Relaxed structures: Fm-3m LaBi(100) on Fm-3m Li3Sb(100)

5 cells of LaBi(100) on 5 of Li3Sb(100), with [03-1] along [01-3]; the film is strained by −1.6% and −1.6% in the plane and +0.4% along its normal. The learned potential PET-MAD placed the film on the substrate, for up to three pairs of terminations. DFT then relaxed up to 6 Å on each side of the interface, with the rest of the substrate held and the rest of the film rigid, and the same atoms of each slab alone.

The interface (20 Bi, 20 La, 105 Li and 35 Sb atoms), relaxed in r2SCAN+rVV10:
180
Lattice="4.6144 9.2287 0 -9.2287 4.6144 0 0 0 48" pbc="T T F"
Li 0.005 2.277 6.676
Li -4.61 6.891 6.676
Li 0.005 6.891 6.676
Li -4.61 11.506 6.676
Li 0.005 11.506 6.676
Sb -2.305 2.324 8.057
Sb -6.919 6.938 8.057
Sb -2.305 6.938 8.057
Sb 2.309 6.938 8.057
Sb -2.305 11.552 8.057
Li -4.61 4.6 8.365
Li 0.004 4.6 8.365
Li -4.61 9.214 8.365
Li 0.004 9.214 8.365
Li -4.61 13.829 8.365
Li -6.918 4.622 9.713
Li -2.304 4.622 9.713
Li 2.311 4.622 9.713
Li -2.304 9.237 9.713
Li 2.311 9.237 9.713
Li 0.002 2.304 9.751
Li -4.612 6.919 9.751
Li 0.002 6.919 9.751
Li -4.612 11.533 9.751
Li 0.002 11.533 9.751
Li -2.305 2.307 11.333
Li -6.92 6.921 11.333
Li -2.305 6.921 11.333
Li 2.309 6.921 11.333
Li -2.305 11.536 11.333
Sb -0.002 0 11.356
Sb -4.617 4.614 11.356
Sb -0.002 4.614 11.356
Sb -4.617 9.229 11.356
Sb -0.002 9.229 11.356
Li -4.614 2.307 12.942
Li 0 2.307 12.942
Li -6.921 4.614 12.942
Li -2.307 4.614 12.942
Li 2.307 4.614 12.942
Li -4.614 6.921 12.942
Li 0 6.922 12.942
Li -2.307 9.229 12.942
Li 2.307 9.229 12.942
Li -4.614 11.536 12.942
Li 0 0 14.573
Sb -2.307 2.307 14.573
Li -4.614 4.614 14.573
Li 0 4.614 14.573
Sb -6.921 6.921 14.573
Sb -2.307 6.922 14.573
Sb 2.307 6.922 14.573
Li -4.614 9.229 14.573
Li 0 9.229 14.573
Sb -2.307 11.536 14.573
Li -4.614 2.307 16.204
Li 0 2.307 16.204
Li -6.921 4.614 16.204
Li -2.307 4.614 16.204
Li 2.307 4.614 16.204
Li -4.614 6.921 16.204
Li 0 6.922 16.204
Li -2.307 9.229 16.204
Li 2.307 9.229 16.204
Li -4.614 11.536 16.204
Sb 0 0 17.836
Li -2.307 2.307 17.836
Sb -4.614 4.614 17.836
Sb 0 4.614 17.836
Li -6.921 6.921 17.836
Li -2.307 6.922 17.836
Li 2.307 6.922 17.836
Sb -4.614 9.229 17.836
Sb 0 9.229 17.836
Li -2.307 11.536 17.836
Li -4.614 2.307 19.467
Li 0 2.307 19.467
Li -6.921 4.614 19.467
Li -2.307 4.614 19.467
Li 2.307 4.614 19.467
Li -4.614 6.921 19.467
Li 0 6.922 19.467
Li -2.307 9.229 19.467
Li 2.307 9.229 19.467
Li -4.614 11.536 19.467
Li 0 0 21.099
Sb -2.307 2.307 21.099
Li -4.614 4.614 21.099
Li 0 4.614 21.099
Sb -6.921 6.921 21.099
Sb -2.307 6.922 21.099
Sb 2.307 6.922 21.099
Li -4.614 9.229 21.099
Li 0 9.229 21.099
Sb -2.307 11.536 21.099
Li -4.614 2.307 22.73
Li 0 2.307 22.73
Li -6.921 4.614 22.73
Li -2.307 4.614 22.73
Li 2.307 4.614 22.73
Li -4.614 6.921 22.73
Li 0 6.922 22.73
Li -2.307 9.229 22.73
Li 2.307 9.229 22.73
Li -4.614 11.536 22.73
Li -2.323 2.286 24.21
Li 2.321 6.891 24.206
Sb -4.63 4.56 24.294
Sb 0.031 4.594 24.298
Li -2.296 6.903 24.302
Sb -4.672 9.289 24.287
Sb 0.08 9.26 24.309
Sb -0.009 0.008 24.516
Li -2.331 11.815 24.535
Li -6.965 6.601 24.596
Li -2.308 9.29 25.834
Li -2.339 4.629 25.89
Li 0.035 6.919 25.866
Li -4.613 7.043 25.907
Li -0.073 2.526 26.128
Li -6.937 9.191 26.108
Li 2.269 9.204 26.102
Li -4.722 11.351 26.119
Li 0.11 11.37 26.133
Li -5.795 4.478 26.714
Sb -2.302 6.969 27.096
Li -8.383 4.613 27.24
Sb -6.609 6.818 27.878
Sb -2.335 11.298 27.851
Sb -2.255 2.805 27.968
Sb 1.933 6.989 27.952
Li -0.668 5.316 28.318
Li -0.535 8.56 28.252
Li -3.598 8.795 28.469
Li -3.976 5.701 28.702
Li 0.198 2.527 28.979
Li 2.248 9.506 28.958
Li -4.787 11.471 28.962
Li -4.68 2.672 29.101
Li -6.857 9.191 29.097
Bi -2.121 7.045 31.024
La -2.462 3.775 31.41
Bi -5.7 4.212 31.401
La 1.136 6.696 31.386
Bi 0.726 3.422 31.496
La -5.336 7.384 31.534
Bi 1.556 9.842 31.547
La -1.735 10.264 31.477
Bi -4.918 10.638 31.513
La -8.946 4.719 31.602
La -2.077 7.033 34.735
La 0.693 3.371 34.789
Bi -2.524 3.816 34.765
La -5.741 4.246 34.765
Bi -8.991 4.729 34.787
Bi 1.137 6.588 34.758
Bi -5.305 7.482 34.794
La 1.597 9.815 34.799
Bi -1.635 10.255 34.775
La -4.864 10.711 34.797
Bi 0.689 3.342 38.078
La -2.54 3.804 38.121
Bi -5.771 4.264 38.078
La -9 4.727 38.121
La 1.152 6.573 38.121
Bi -2.079 7.033 38.078
La -5.309 7.495 38.121
Bi 1.612 9.802 38.078
La -1.617 10.264 38.121
Bi -4.848 10.725 38.078
La 0.691 3.347 41.294
La -5.769 4.269 41.294
La -2.078 7.038 41.294
La 1.614 9.807 41.294
La -4.846 10.729 41.294
Bi -2.538 3.807 41.426
Bi -8.998 4.73 41.426
Bi 1.154 6.576 41.426
Bi -5.306 7.498 41.426
Bi -1.615 10.267 41.426

The strained slab of Fm-3m LaBi(100) alone (20 Bi and 20 La atoms), relaxed in r2SCAN+rVV10:
40
Lattice="4.6144 9.2287 0 -9.2287 4.6144 0 0 0 23.04" pbc="T T F"
Bi 0.701 3.357 6.483
Bi -5.759 4.28 6.483
Bi -2.067 7.049 6.484
Bi 1.624 9.817 6.483
Bi -4.836 10.74 6.484
La -2.529 3.818 6.644
La -8.989 4.741 6.645
La 1.163 6.587 6.645
La -5.297 7.51 6.644
La -1.605 10.279 6.645
La 0.701 3.357 9.857
Bi -2.529 3.818 9.894
La -5.76 4.279 9.857
Bi -8.989 4.741 9.894
Bi 1.163 6.587 9.894
La -2.067 7.048 9.858
Bi -5.298 7.509 9.894
La 1.623 9.816 9.857
Bi -1.606 10.278 9.894
La -4.836 10.74 9.858
Bi 0.7 3.355 13.17
La -2.529 3.817 13.213
Bi -5.76 4.278 13.17
La -8.989 4.74 13.213
La 1.163 6.586 13.213
Bi -2.068 7.047 13.17
La -5.297 7.509 13.213
Bi 1.623 9.815 13.17
La -1.606 10.277 13.213
Bi -4.837 10.738 13.17
La 0.702 3.36 16.386
La -5.758 4.283 16.386
La -2.067 7.051 16.386
La 1.625 9.82 16.386
La -4.835 10.743 16.386
Bi -2.526 3.82 16.519
Bi -8.986 4.743 16.519
Bi 1.165 6.589 16.519
Bi -5.295 7.512 16.519
Bi -1.604 10.28 16.519
